Relaxed structures: amorphous SiO2/HfO2 with an oxide layer of 50% Ga and 50% Pr

Each slab has the added oxide between SiO2 below and HfO2 above. Learned potentials melted, quenched and relaxed it. DFT then relaxed only its middle, for up to 12 steps.

A slab (Ga4Hf24O108Pr4Si24), relaxed in r2SCAN:
164
Lattice="10.5 0 0 0 10.5 0 0 0 29" pbc="T T F"
O 8.34 2.939 5.08
O 9.342 5.638 5.319
O 2.795 9.296 5.51
O 0.24 7.899 5.643
O 4.373 0.968 5.668
O 0.444 3.66 5.678
Si 9.357 4.074 5.766
O 2.63 5.498 5.784
O 7.881 7.636 6.04
O 5.598 9.187 6.09
O 5.832 3.13 6.208
Si 9.432 7.019 6.187
Si 4.148 9.952 6.215
O 2.979 3.093 6.284
Si 1.805 4.212 6.409
O 5.072 6.774 6.377
Si 1.552 8.604 6.383
Si 4.413 2.364 6.516
Si 7.42 2.819 6.488
Si 6.339 7.835 6.654
Si 3.541 6.37 6.832
O 8.438 3.956 7.164
O 2.469 7.542 7.247
O 0.802 9.751 7.246
O 7.462 1.465 7.421
O 9.897 6.681 7.727
O 3.784 10.035 7.808
O 1.189 4.68 7.866
O 4.423 2.023 8.104
O 3.766 5.393 8.107
O 6.7 7.83 8.232
Si 0.62 0.262 8.485
O 9.77 1.144 8.472
O 1.883 1.278 8.486
Si 3.447 0.871 8.669
Si 0.252 5.694 8.727
Si 8.202 1.289 8.876
O 5.857 4.165 9.423
Si 4.562 5.124 9.482
O 9.646 4.885 9.599
O 7.873 2.63 9.66
O 1.125 6.497 9.825
Si 6.466 7.441 9.779
O 0.714 9.821 9.806
O 8.02 0.112 9.982
O 5.133 6.544 10.008
O 7.863 6.777 10.175
O 3.572 0.772 10.296
Si 6.806 3.433 10.545
O 3.483 4.501 10.485
Si 8.741 5.569 10.765
O 6.171 8.648 10.8
O 7.685 4.523 11.384
Si 0.868 6.562 11.44
Si 0.718 9.553 11.384
O 5.903 2.51 11.485
Si 8.471 0.292 11.563
Si 2.991 1.184 11.762
O 9.82 6.229 11.784
O 1.306 8.101 11.784
O 9.667 9.654 11.909
O 2.394 2.709 11.978
Si 2.929 4.279 11.977
O 1.645 0.229 12.106
O 9.053 1.635 12.142
O 1.786 5.456 12.203
Si 6.434 8.898 12.372
O 7.078 10.411 12.377
O 4.138 0.899 12.865
O 3.978 4.573 13.142
O 7.477 7.882 13.071
Ga 5.964 1.943 13.189
O 5.054 8.736 13.235
Pr 10.451 1.441 14.037
O 6.806 3.315 14.073
Pr 4.376 6.547 14.126
O 10.415 7.638 14.193
Ga 8.849 8.463 14.161
O 5.872 0.772 14.632
O 9.565 3.452 14.583
Hf 4.129 10.091 14.61
O 8.742 10.31 14.58
O 2.969 8.243 14.912
O 2.593 0.708 15.065
Si 8.036 3.439 15.103
Ga 1.173 8.04 15.438
O 7.768 8.308 15.834
Hf 7.286 0.1 15.895
O 7.923 4.922 15.88
O 7.984 2.029 16.055
O 0.539 9.63 16.144
O 5.204 5.933 16.192
O 5.241 9.602 16.348
O 0.359 1.793 16.4
Ga 1.667 0.489 16.627
Hf 7.123 6.603 16.589
O 0.742 7.024 16.93
Pr 10.298 4.989 17.381
O 8.157 0.113 17.841
O 3.264 3.994 17.924
O 2.884 10.294 17.895
Hf 9.61 1.81 17.985
O 8.549 6.653 18.031
Pr 9.851 8.734 17.999
O 8.552 3.53 18.115
O 3.355 7.168 18.116
Hf 4.466 8.936 18.128
Hf 4.475 5.483 18.156
O 6.018 7.371 18.215
O 0.588 3.047 18.667
O 0.323 0.361 18.751
O 6.166 5.046 19.148
O 0.977 5.46 19.378
O 5.675 9.692 19.38
O 6.222 1.938 19.462
Hf 2.193 3.647 19.591
Hf 7.23 0.258 19.73
Hf 7.399 3.502 19.7
Hf 7.402 6.883 19.728
Hf 2.071 7.043 19.734
O 0.841 8.577 19.728
Hf 1.982 10.43 19.753
O 2.873 1.771 20.142
O 8.726 1.779 20.137
O 8.318 8.718 20.058
O 3.486 5.38 20.16
O 3.35 8.846 20.15
O 8.496 5.308 20.278
O 2.134 0.054 21.833
O 7.384 0.054 21.823
O 2.134 3.553 21.832
O 7.385 3.552 21.823
O 2.135 7.052 21.834
O 7.386 7.052 21.822
O 4.659 0.048 22.028
O 9.911 0.048 22.024
O 4.659 3.548 22.028
O 9.912 3.55 22.023
O 4.66 7.047 22.026
O 9.913 7.05 22.021
Hf 3.546 1.799 22.32
Hf 8.799 1.799 22.308
Hf 3.546 5.298 22.319
Hf 8.798 5.299 22.307
Hf 3.548 8.798 22.318
Hf 8.799 8.798 22.307
Hf 0.882 0.047 23.416
Hf 6.136 0.047 23.41
Hf 0.881 3.548 23.415
Hf 6.136 3.547 23.41
Hf 0.881 7.048 23.415
Hf 6.135 7.047 23.409
O 2.176 1.802 23.792
O 4.989 1.797 23.841
O 7.429 1.801 23.78
O 10.235 1.798 23.836
O 2.176 5.298 23.791
O 4.988 5.298 23.84
O 7.428 5.3 23.778
O 10.234 5.299 23.837
O 2.176 8.801 23.789
O 4.988 8.797 23.84
O 7.428 8.8 23.777
O 10.234 8.797 23.837

A slab (Ga4Hf24O108Pr4Si24), relaxed in r2SCAN:
164
Lattice="10.5 0 0 0 10.5 0 0 0 29" pbc="T T F"
O 6.88 1.986 5.389
O 9.453 3.037 5.378
O 0.9 5.006 5.482
O 8.8 5.603 5.603
O 7.811 8.13 5.624
O 8.746 0.333 5.762
O 3.539 5.602 5.78
O 6.226 5.941 5.882
O 4.389 0.881 6.041
Si 8.409 1.913 5.965
Si 9.922 4.499 5.998
O 1.839 7.519 5.993
O 4.967 3.49 6.088
Si 2.026 5.938 6.246
Si 7.684 6.596 6.225
Si 5.539 1.998 6.312
O 10.185 8.838 6.311
O 2.057 10.131 6.293
Si 4.941 5.082 6.398
Si 8.664 9.329 6.372
Si 1.22 8.806 6.735
Si 3.386 0.126 7.083
O 8.416 2.32 7.536
O 10.035 4.465 7.627
O 1.813 5.718 7.847
O 7.998 6.759 7.84
O 3.985 9.291 7.768
O 5.978 1.661 7.857
O 8.048 9.364 7.892
O 4.933 5.23 8.002
O 3.024 1.074 8.326
O 1.68 3.224 8.425
O 1.264 8.725 8.357
Si 0.859 4.606 8.541
O 5.887 7.891 8.551
Si 7.259 2.281 8.651
Si 7.469 8.053 8.692
Si 4.512 8.521 9.07
Si 2.763 2.358 9.243
O 6.801 3.733 9.163
Si 5.279 4.326 9.264
O 4.119 3.226 9.484
O 3.318 7.681 9.675
Si 1.866 8.454 9.838
O 7.251 1.189 9.922
O 5.071 9.811 10.019
O 0.779 4.958 10.109
O 7.697 8.016 10.297
O 5.353 5.372 10.447
O 2.166 9.801 10.642
O 2.149 1.912 10.652
Si 6 0.425 10.773
O 1.019 7.45 10.786
Si 1.4 5.926 11.259
Si 1.722 0.602 11.519
O 5.183 1.57 11.549
O 3.007 5.868 11.588
Si 6.908 8.172 11.749
O 0.161 0.489 11.796
Si 4.636 5.943 11.754
O 5.379 7.435 11.9
O 6.793 9.882 11.862
O 0.577 5.638 12.607
Ga 5.312 2.988 12.767
O 2.607 0.673 12.91
O 5.113 4.919 12.928
Pr 8.83 0.508 13.011
O 7.751 7.644 12.966
O 7.071 2.787 13.067
O 9.56 2.833 13.449
O 1.783 3.135 13.424
Ga 0.342 4.133 13.717
Si 2.605 1.917 13.989
O 4.141 2.526 14.126
Si 8.138 3.093 14.243
Pr 0.654 7.492 14.28
O 2.603 8.252 14.44
O 9.795 9.613 14.496
O 8.236 4.615 14.747
Pr 6.554 6.374 14.706
O 8.041 1.783 15.207
Pr 4.119 9.708 15.239
O 0.323 5.113 15.255
O 2.283 1.245 15.431
O 5.448 8.014 15.839
O 7.937 8.328 15.836
O 5.459 1.24 15.93
O 5.746 4.452 15.941
Ga 4.745 2.942 16.017
Si 9.293 9.164 15.989
Ga 9.285 4.968 16.355
O 0.07 8.239 16.477
O 7.856 6.12 16.975
O 8.848 10.36 17.014
Hf 7.174 1.27 17.07
O 3.272 3.159 17.23
O 8.484 3.462 17.299
O 3.165 9.816 17.349
Hf 1.904 1.31 17.475
O 10.41 5.821 17.638
Hf 6.682 8.086 17.558
O 0.626 2.893 17.688
O 2.538 6.537 17.691
O 6.107 10.036 17.751
O 5.939 2.779 17.9
Hf 6.715 4.679 17.943
O 5.533 6.41 17.892
O 0.712 10.253 17.932
Hf 1.645 4.694 18.013
Hf 1.677 8.408 17.987
O 8.358 8.257 18.828
O 8.263 1.333 18.937
O 3.071 1.259 19.066
Hf 9.524 3.012 19.138
Hf 9.524 10.21 19.1
Hf 4.355 2.891 19.236
Hf 4.075 6.522 19.242
Hf 9.361 6.513 19.209
Hf 4.464 10.008 19.151
O 3.06 4.657 19.398
O 8.253 4.832 19.399
O 3.078 8.35 19.443
O 0.338 8.132 19.538
O 5.575 8.257 19.582
O 0.162 1.32 19.729
O 0.391 4.647 19.68
O 5.532 4.659 19.662
O 5.455 1.191 19.769
O 4.38 2.979 21.309
O 9.629 2.974 21.3
O 4.38 6.479 21.307
O 9.628 6.478 21.3
O 4.381 9.982 21.308
O 9.63 9.979 21.304
O 1.66 2.981 21.496
O 6.909 2.982 21.502
O 1.659 6.479 21.5
O 6.909 6.483 21.508
O 1.661 9.978 21.499
O 6.91 9.984 21.503
Hf 0.545 1.229 21.781
Hf 5.795 1.232 21.791
Hf 0.547 4.728 21.782
Hf 5.797 4.731 21.792
Hf 0.547 8.229 21.784
Hf 5.798 8.233 21.79
Hf 3.131 2.979 22.891
Hf 8.385 2.979 22.889
Hf 3.134 6.478 22.892
Hf 8.387 6.479 22.892
Hf 3.133 9.979 22.891
Hf 8.384 9.981 22.891
O 1.988 1.232 23.307
O 4.431 1.229 23.268
O 7.239 1.232 23.316
O 9.683 1.23 23.261
O 1.988 4.729 23.313
O 4.431 4.73 23.267
O 7.242 4.73 23.318
O 9.683 4.727 23.257
O 1.989 8.23 23.314
O 4.431 8.229 23.264
O 7.241 8.235 23.318
O 9.683 8.224 23.26

A slab (Ga4Hf24O108Pr4Si24), relaxed in r2SCAN:
164
Lattice="10.5 0 0 0 10.5 0 0 0 30" pbc="T T F"
O 8.882 0.385 5.453
O 0.942 1.291 5.547
O 3.593 0.827 5.681
O 0.524 9.231 5.676
O 6.196 0.616 5.766
O 0.556 6.672 5.908
Si 10.387 0.167 6.033
O 7.774 2.646 6.246
O 2.601 3.229 6.189
Si 7.65 1.052 6.299
Si 2.325 1.642 6.29
O 9.667 4.363 6.405
O 2.803 8.039 6.412
Si 1.197 8.036 6.529
O 5.389 7.23 6.596
Si 4.857 0.524 6.664
O 7.023 5.058 6.669
Si 8.195 3.984 7.026
O 4.294 5.002 7
Si 0.125 5.529 6.974
Si 5.708 5.776 7.257
Si 4.173 8.086 7.273
Si 2.924 4.26 7.404
O 4.696 9.592 7.365
O 10.269 0.291 7.644
O 1.544 5.079 7.634
O 7.701 0.554 7.851
O 2.305 1.253 7.893
O 4.858 1.587 7.922
O 9.619 6.216 8.068
O 0.794 8.129 8.126
O 8.791 8.791 8.548
O 8.339 3.732 8.622
Si 8.999 10.402 8.554
Si 3.509 1.893 8.799
O 3.242 3.494 8.809
O 5.988 5.991 8.845
O 3.883 7.493 8.767
Si 9.894 7.629 8.804
Si 5.148 7.054 9.805
O 9.288 0.563 9.964
O 6.298 8.179 10.135
O 3.446 1.121 10.197
Si 8.427 3.965 10.207
O 10.01 4.43 10.335
O 0.047 7.126 10.317
O 7.615 5.316 10.761
O 4.28 6.824 11.132
Si 10.464 5.7 11.18
O 8.151 2.817 11.253
O 1.201 10.33 11.296
Si 2.468 0.847 11.469
Pr 2.376 8.033 11.515
Si 7.039 8.613 11.526
O 8.6 8.943 11.467
Ga 9.698 10.429 11.584
O 1.422 5.23 11.754
O 2.04 2.354 11.905
O 6.148 9.82 12.14
Si 7.812 5.91 12.258
O 9.456 5.971 12.426
O 3.474 10.334 12.355
O 7.01 7.277 12.511
Si 1.822 3.819 12.62
O 9.398 0.627 13.236
O 3.282 4.267 13.164
Si 4.944 10.176 13.163
Pr 8.942 2.906 13.385
O 7.397 4.862 13.419
O 1.358 8.078 13.491
O 0.695 3.517 13.735
O 5.268 1.109 13.827
O 4.792 8.935 14.167
Si 3.427 5.039 14.603
O 4.758 5.955 14.611
O 2.168 5.985 14.848
Ga 6.393 5.154 14.9
Si 1.589 7.491 14.954
Hf 4.536 2.094 15.373
O 6.243 3.429 15.46
Pr 8.922 10.368 15.466
O 8.664 2.203 15.64
O 3.382 3.769 15.615
O 2.96 0.99 15.664
O 2.655 8.379 15.84
O 0.24 7.366 15.896
Hf 5.424 8.033 15.856
O 6.874 6.419 16.119
O 6.892 9.342 16.127
O 0.443 0.324 16.254
Pr 1.025 2.71 16.252
Ga 2.094 10.093 16.454
O 0.214 4.757 16.688
O 5.43 1.583 17.055
Hf 7.284 2.686 17.097
Si 0.299 6.264 17.143
O 4.668 6.663 17.44
O 4.667 9.169 17.384
O 8.044 4.409 17.745
O 7.963 0.79 17.792
O 1.766 6.53 17.927
Ga 3.317 7.884 17.966
O 2.455 2.539 18.075
Hf 6.451 5.875 18.097
O 2.149 9.439 18.178
Hf 6.381 9.948 18.209
O 5.653 3.935 18.306
O 9.653 6.566 18.259
O 7.036 7.896 18.446
O 10.098 2.533 18.779
Hf 4.448 2.396 18.891
O 9.914 9.524 19.026
O 5.519 0.785 19.389
Hf 9.096 0.867 19.628
Hf 8.996 4.23 19.564
Hf 8.816 7.908 19.552
Hf 1.526 2.592 19.867
O 3.136 4.272 19.888
O 7.62 5.891 19.935
Hf 1.77 6.04 19.933
O 3.172 7.717 19.854
O 3.088 1.134 19.982
O 7.792 2.606 19.985
Hf 1.342 9.451 19.98
O 7.584 9.72 20.01
O 0.467 4.514 20.106
O 0.512 7.62 20.345
O 0.546 0.811 20.378
O 5.067 2.648 21.058
O 5.122 6.085 21.125
O 5.065 9.521 21.253
O 8.564 4.336 21.637
O 8.491 7.816 21.598
Hf 4.125 0.775 21.671
O 8.554 0.838 21.65
Hf 4.101 4.355 21.74
Hf 4.146 7.807 21.744
O 2.576 9.559 21.711
O 2.544 2.701 21.778
O 2.666 6.077 21.779
Hf 7.03 2.582 22.012
Hf 7.029 6.085 22.011
Hf 7.03 9.583 22.015
O 6.14 0.832 22.637
O 6.141 4.333 22.63
O 6.139 7.833 22.638
O 0.115 2.573 22.668
O 0.114 6.078 22.671
O 0.114 9.577 22.679
Hf 9.552 0.831 23.384
Hf 9.554 4.331 23.371
Hf 9.552 7.831 23.38
O 3.192 0.829 23.557
Hf 1.866 2.578 23.604
O 3.194 4.333 23.556
Hf 1.867 6.079 23.606
O 3.196 7.831 23.568
Hf 1.867 9.576 23.61
O 8.338 2.58 23.731
O 8.336 6.075 23.727
O 8.335 9.577 23.737
O 0.827 4.326 24.444
O 0.826 0.831 24.453
O 0.826 7.825 24.451

A slab (Ga4Hf24O108Pr4Si24), relaxed in r2SCAN:
164
Lattice="10.5 0 0 0 10.5 0 0 0 29" pbc="T T F"
O 8.595 2.858 5.227
O 0.786 3.398 5.403
O 10.207 0.818 5.491
O 5.875 2.416 5.548
O 2.65 5.409 5.565
O 3.262 2.797 5.701
Si 10.053 2.413 5.829
O 3.583 8.041 5.775
O 1.741 9.798 5.767
O 4.184 0.282 5.987
Si 7.246 3.088 6.128
Si 2.167 3.931 6.106
Si 4.482 1.883 6.232
O 9.866 8.601 6.185
O 5.073 6.066 6.339
Si 0.245 10.005 6.301
O 7.181 4.684 6.41
Si 3.532 6.531 6.379
O 7.477 7.368 6.377
Si 3.209 9.513 6.362
Si 6.567 6.095 6.913
Si 8.673 8.107 7.209
O 10.048 2.59 7.439
O 7.49 2.323 7.537
O 2.063 4.099 7.74
O 4.572 2.184 7.821
O 2.935 6.519 7.899
O 0.291 10.341 7.891
O 3.147 9.309 7.965
O 8.343 9.506 8.004
Si 8.811 2.454 8.459
O 6.499 6.269 8.534
O 8.938 7.068 8.478
Si 2.335 5.307 8.811
Si 9.527 10.202 8.901
Si 4.676 1.608 9.293
O 0.688 5.608 9.25
O 5.106 0.012 9.358
O 9.015 1.147 9.402
O 9.022 3.768 9.351
Si 3.535 9.998 9.387
Si 7.748 6.785 9.546
O 3.049 1.114 9.627
O 2.954 4.577 10.089
Si 9.941 4.916 10.079
O 10.024 9.234 10.062
O 5.448 2.698 10.162
O 7.247 8.075 10.381
O 8.672 5.881 10.562
O 3.055 9.129 10.64
Pr 1.978 2.739 11.229
O 0.123 4.288 11.418
Si 10.344 9.045 11.619
Si 5.259 3.079 11.769
O 3.497 6.825 11.798
O 1.023 7.875 11.798
O 7.301 10.414 11.83
Si 2.678 8.209 11.922
Si 7.426 8.781 11.854
O 5.161 4.687 12.085
O 0.437 10.469 12.094
O 3.913 2.354 12.165
O 9.004 8.484 12.335
O 6.56 2.444 12.473
Si 4.109 5.694 12.815
O 6.294 8.168 12.764
Si 7.167 1.042 13.013
Pr 0.579 5.738 13.25
O 8.692 1.473 13.43
O 2.829 8.791 13.394
O 2.803 4.937 13.472
O 1.821 1.877 13.616
Ga 0.697 0.393 13.823
O 4.808 6.374 14.146
O 6.363 0.487 14.289
O 9.918 3.701 14.349
Ga 5.831 7.974 14.486
Si 9.23 2.272 14.737
O 0.692 9.399 14.878
Si 2.724 2.034 14.974
O 4.306 2.423 15.04
O 10.378 6.24 15.238
O 10.338 1.206 15.3
Hf 2.611 8.818 15.435
O 4.651 9.103 15.405
O 7.295 7.91 15.517
O 2.844 0.494 15.564
Hf 5.059 0.633 15.82
Ga 9.476 4.819 15.806
O 8.206 2.57 15.9
Pr 3.82 5.069 15.931
O 2.076 3.111 16.021
O 7.644 5.029 16.059
O 2.391 6.931 16.136
Ga 0.126 10.205 16.564
Hf 7.359 6.796 17.072
O 6.337 1.454 17.191
O 5.289 6.789 17.191
Hf 7.102 3.417 17.347
O 1.476 9.052 17.28
O 5.149 3.985 17.519
O 10.25 4.296 17.47
O 9.182 10.058 17.646
O 4.394 0.102 17.766
O 9.548 7.345 17.789
O 0.74 1.12 17.867
Hf 1.385 3.075 17.934
Hf 1.328 6.948 17.934
O 2.505 4.969 18.135
O 7.677 5.085 18.565
O 8.242 2.567 18.815
O 7.038 7.888 18.785
O 2.864 7.775 18.882
Hf 5.989 0.72 19.04
Hf 4.903 7.64 18.996
O 2.875 2.477 19.077
Hf 9.478 0.995 19.178
Hf 8.879 8.566 19.19
Pr 2.548 10.382 19.155
Hf 4.149 4.077 19.27
Hf 9.358 4.492 19.346
O 7.771 10.364 19.515
O 0.118 2.774 19.74
O 0.19 6.001 19.71
O 5.482 2.552 19.78
O 5.089 5.887 19.819
O 5.123 9.547 19.842
O 0.078 9.695 19.834
O 4.039 0.841 21.438
O 9.29 0.847 21.432
O 4.035 4.345 21.436
O 9.284 4.347 21.433
O 4.038 7.845 21.439
O 9.287 7.838 21.436
O 1.315 0.84 21.634
O 6.567 0.841 21.625
O 1.313 4.341 21.638
O 6.563 4.341 21.626
O 1.315 7.835 21.637
O 6.564 7.842 21.627
Hf 0.2 2.59 21.92
Hf 5.449 2.59 21.917
Hf 0.199 6.088 21.926
Hf 5.448 6.091 21.916
Hf 0.202 9.588 21.919
Hf 5.448 9.592 21.92
Hf 2.786 0.839 23.023
Hf 8.036 0.841 23.015
Hf 2.787 4.339 23.024
Hf 8.033 4.34 23.017
Hf 2.786 7.838 23.026
Hf 8.034 7.84 23.018
O 4.079 2.59 23.39
O 6.886 2.591 23.443
O 9.327 2.593 23.388
O 4.082 6.091 23.392
O 6.887 6.091 23.441
O 9.328 6.09 23.397
O 1.637 9.587 23.449
O 4.08 9.593 23.395
O 6.887 9.591 23.444
O 9.328 9.594 23.386
O 1.638 2.589 23.45
O 1.639 6.088 23.456

A slab (Ga4Hf24O108Pr4Si24), relaxed in r2SCAN:
164
Lattice="10.5 0 0 0 10.5 0 0 0 29" pbc="T T F"
O 8.186 3.61 5.236
O 2.804 2.815 5.254
O 5.684 2.677 5.402
O 4.209 0.537 5.465
O 9.304 6.249 5.492
O 7.726 0.898 5.62
O 0.268 4.088 5.575
O 0.856 7.983 5.677
Si 4.201 2.12 5.827
Si 7.235 2.443 5.91
Si 9.264 4.665 5.909
O 8.827 8.846 5.919
O 6.186 9.282 5.898
O 3.549 8.567 5.985
Si 1.425 3.113 6.146
Si 9.853 7.605 6.228
Si 4.667 9.713 6.286
Si 7.643 9.903 6.311
O 0.707 1.694 6.54
Si 2.077 8.446 6.661
O 1.689 9.894 7.265
O 4.124 2.274 7.433
O 7.365 2.613 7.533
O 1.978 3.761 7.531
O 8.797 4.752 7.464
Si 0.971 0.713 7.823
O 2.145 7.383 7.893
O 10.065 7.369 7.855
O 4.688 10.034 7.875
O 7.71 10.076 7.922
Si 2.926 2.761 8.4
Si 7.881 3.848 8.45
O 10.11 0.345 8.586
O 1.993 1.491 8.83
Si 6.167 10.33 8.756
Si 0.854 7.152 8.858
O 9.046 2.796 9.225
O 6 1.309 9.478
O 3.529 3.523 9.63
O 6.736 4.048 9.552
Si 9.529 1.349 9.835
O 1.255 5.884 9.832
O 0.345 8.308 9.949
O 6.228 9.172 9.872
Si 6.333 2.65 10.421
O 8.891 10.499 10.572
Si 9.764 9.084 10.96
O 0.079 1.803 11.051
Si 3.542 3.065 11.196
O 8.399 8.161 11.228
O 7.595 2.236 11.311
Si 1.982 5.732 11.293
Si 6.85 8.721 11.306
O 5.165 3.146 11.441
O 3.228 6.792 11.366
O 3.081 1.608 11.559
O 2.552 4.275 11.768
O 5.849 7.499 11.773
O 0.198 9.473 12.191
Si 4.44 7.087 12.432
O 6.696 9.917 12.374
O 0.847 6.099 12.451
Ga 7.52 0.987 12.635
Si 10.407 2.078 12.627
Pr 2.335 10.217 12.613
O 10.257 3.68 12.927
O 9.164 1.419 13.41
O 4.622 5.795 13.365
O 3.826 8.279 13.373
O 1.27 1.75 13.509
Si 0.158 5.118 13.558
O 6.697 1.941 13.99
O 4.227 0.391 14.221
O 9.299 5.528 14.29
O 4.034 3.492 14.417
Ga 5.036 1.927 14.716
O 1.333 4.922 14.714
Si 4.863 4.918 14.708
Ga 4.9 9.247 14.653
O 1.724 9.548 14.806
O 6.514 8.606 14.905
Hf 1.758 2.919 15.03
Pr 8.18 3.264 15.076
O 6.458 4.933 15.069
Pr 8.043 7.173 15.386
Pr 2.026 7.36 15.507
O 4.037 5.591 15.946
O 0.043 2.461 15.976
O 10.245 8.025 16.113
O 2.814 1.745 16.191
O 3.87 8.832 16.183
Ga 2.23 10.482 16.235
O 5.597 2.388 16.431
O 0.731 0.016 17.491
O 8.298 3.061 17.506
O 8.173 7.491 17.686
O 8.701 0.06 17.833
Hf 9.945 1.794 17.847
O 2.91 7.002 17.805
O 5.78 10.447 17.849
O 3.248 0.027 17.934
Hf 4.569 1.703 17.91
O 5.592 7.124 17.883
Hf 9.847 8.757 17.909
O 3.501 3.59 17.995
Hf 4.405 5.474 17.968
Hf 4.586 8.84 18.138
O 0.297 3.914 18.213
O 0.14 6.665 18.331
O 6.207 5.032 19.011
Si 10.285 5.238 18.992
Hf 7.283 0.023 19.303
O 6.098 1.948 19.301
Hf 7.414 3.418 19.279
Hf 7.135 7.128 19.297
Hf 1.917 0.064 19.419
O 0.872 1.796 19.352
Hf 2.09 3.498 19.44
O 0.82 8.843 19.421
Hf 1.883 7.089 19.501
O 8.798 5.213 19.68
O 6.104 8.811 19.668
O 3.348 1.778 19.849
O 8.697 1.794 19.807
O 3.419 5.403 19.807
O 3.349 8.751 19.828
O 8.622 8.78 19.813
O 0.946 5.247 20.136
O 2.278 0.043 21.488
O 7.529 0.037 21.489
O 2.274 3.532 21.485
O 7.525 3.54 21.488
O 2.28 7.038 21.484
O 7.528 7.037 21.489
O 4.808 0.038 21.679
O 10.055 0.037 21.686
O 4.803 3.535 21.682
O 10.053 3.538 21.684
O 4.806 7.038 21.685
O 10.056 7.036 21.678
Hf 3.688 1.786 21.972
Hf 8.941 1.786 21.972
Hf 3.692 5.286 21.968
Hf 8.939 5.287 21.973
Hf 3.693 8.788 21.97
Hf 8.941 8.786 21.973
Hf 1.027 0.036 23.074
Hf 6.276 0.037 23.072
Hf 1.026 3.535 23.072
Hf 6.274 3.536 23.072
Hf 1.027 7.035 23.067
Hf 6.278 7.036 23.075
O 2.32 1.788 23.448
O 7.568 1.789 23.443
O 2.321 5.286 23.438
O 7.571 5.288 23.448
O 2.321 8.788 23.44
O 7.572 8.787 23.445
O 5.127 1.786 23.498
O 10.378 1.787 23.5
O 5.129 5.286 23.497
O 10.38 5.289 23.497
O 5.13 8.79 23.5
O 10.38 8.784 23.498

A slab (Ga4Hf24O108Pr4Si24), relaxed in r2SCAN:
164
Lattice="10.5 0 0 0 10.5 0 0 0 29" pbc="T T F"
O 7.322 1.73 5.274
O 6.641 9.567 5.354
O 9.236 10.458 5.383
O 7.495 7.1 5.54
O 0.609 8.67 5.499
O 7.77 4.581 5.592
O 1.306 0.767 5.743
Si 7.697 0.242 5.827
O 10.034 6.24 5.806
O 4.83 7.526 5.942
O 2.22 6.694 6
Si 0.179 10.134 6.038
Si 6.352 8.117 6.086
O 3.028 2.708 6.213
Si 7.357 3.101 6.181
Si 8.454 5.959 6.182
O 4.219 4.967 6.302
Si 0.727 7.261 6.3
Si 3.73 6.478 6.566
O 5.844 3.1 6.798
Si 1.938 1.7 6.915
Si 4.263 3.494 6.969
O 8.655 2.882 7.109
O 7.672 0.173 7.461
O 0.671 2.4 7.716
O 6.643 8.289 7.669
O 0.143 10.117 7.668
O 8.443 6.073 7.816
O 0.541 7.594 7.901
O 2.887 0.908 8.001
O 3.634 6.554 8.164
Si 9.725 2.888 8.297
Si 7.491 9.409 8.47
O 3.903 3.24 8.561
Si 0.024 8.908 8.748
O 10.012 4.357 8.932
O 8.915 8.776 8.929
Si 8.584 5.199 9.139
Si 3.648 1.763 9.163
O 7.235 4.233 9.284
O 9.3 1.752 9.355
O 5.026 1.117 9.649
Si 3.832 6.169 9.743
O 6.766 9.78 9.848
O 5.434 6.199 9.975
O 0.566 9.322 10.259
O 2.694 1.843 10.433
O 3.19 4.77 10.394
Si 6.662 5.246 10.504
O 8.142 6.063 10.457
Si 6.126 0.514 10.638
O 2.868 7.025 10.838
Si 8.83 1.869 10.872
O 7.269 1.591 11.029
O 9.186 3.357 11.382
O 0.677 5.29 11.366
Si 2.294 5.591 11.526
O 9.7 0.758 11.712
Si 0.326 10.048 11.705
O 6.24 4.516 11.831
Si 2.363 1.829 11.981
O 5.527 0.052 12.071
Si 0.013 3.982 12.059
O 1.132 2.829 12.155
O 1.737 0.277 12.252
O 2.659 5.18 13.044
O 10.389 9.264 13.049
O 3.484 2.035 13.096
O 7.303 8.898 13.052
O 9.101 6.684 13.266
Si 6.415 10.164 13.39
O 10.093 4.118 13.61
Pr 4.957 4.521 13.62
Ga 8.855 8.326 13.787
O 7.381 0.776 14.113
O 5.282 6.647 14.163
Ga 8.871 5.333 14.328
Pr 2.906 0.151 14.524
O 7.275 4.478 14.646
O 5.282 10.129 14.611
Pr 9.712 0.719 14.658
O 1.302 1.744 15.061
Pr 1.375 4.138 15.173
Ga 4.212 7.126 15.451
O 9.063 9.106 15.502
O 5.866 2.525 15.579
O 3.269 8.688 15.735
Ga 6.223 0.705 15.826
O 8.582 2.396 15.825
Si 7.252 3.347 15.774
O 3.307 5.472 15.82
O 9.773 5.333 15.918
O 7.431 0.308 17.221
O 4.875 0.436 17.337
O 7.377 3.964 17.295
O 4.861 7.209 17.397
O 7.624 7.231 17.39
O 2.36 0.28 17.464
O 10.012 0.349 17.46
O 2.201 3.641 17.45
O 10.125 7.349 17.626
Hf 8.816 8.938 17.573
Hf 8.929 5.624 17.745
O 2.376 7.227 17.734
O 4.694 3.713 17.756
O 9.937 3.671 17.798
Hf 3.414 8.973 17.795
Hf 8.823 1.976 17.895
Hf 3.459 5.442 17.872
Hf 3.468 2.01 17.996
Hf 6.232 7.262 18.949
Hf 6.145 0.242 19.017
Hf 0.878 0.227 19.055
Hf 0.9 3.723 19.137
Hf 6.168 3.863 19.091
Hf 0.935 7.276 19.131
O 7.318 9.065 19.087
O 7.26 2.047 19.171
O 7.336 5.519 19.24
O 2.036 5.403 19.339
O 2.043 9.068 19.33
O 2.046 1.978 19.394
O 4.791 9.056 19.392
O 4.815 5.586 19.503
O 10.046 5.557 19.511
O 10.012 9.09 19.461
O 4.742 1.881 19.553
O 10.025 1.902 19.572
O 0.675 0.26 21.198
O 5.924 0.26 21.187
O 0.674 3.758 21.194
O 5.922 3.763 21.188
O 0.676 7.263 21.193
O 5.923 7.259 21.186
O 3.397 0.263 21.38
O 8.649 0.261 21.387
O 3.393 3.76 21.379
O 8.648 3.762 21.387
O 3.397 7.261 21.387
O 8.646 7.264 21.382
Hf 4.513 2.013 21.667
Hf 9.765 2.012 21.679
Hf 4.51 5.51 21.669
Hf 9.761 5.514 21.673
Hf 4.513 9.013 21.667
Hf 9.765 9.011 21.678
Hf 1.931 0.26 22.779
Hf 7.177 0.259 22.773
Hf 1.927 3.759 22.777
Hf 7.174 3.76 22.774
Hf 1.927 7.26 22.778
Hf 7.174 7.26 22.772
O 5.881 2.013 23.14
O 0.629 5.515 23.145
O 5.877 5.511 23.144
O 5.881 9.012 23.141
O 0.632 2.012 23.155
O 3.076 2.011 23.196
O 8.322 2.011 23.2
O 3.071 5.507 23.198
O 8.319 5.513 23.197
O 0.635 9.01 23.153
O 3.077 9.014 23.197
O 8.323 9.009 23.2
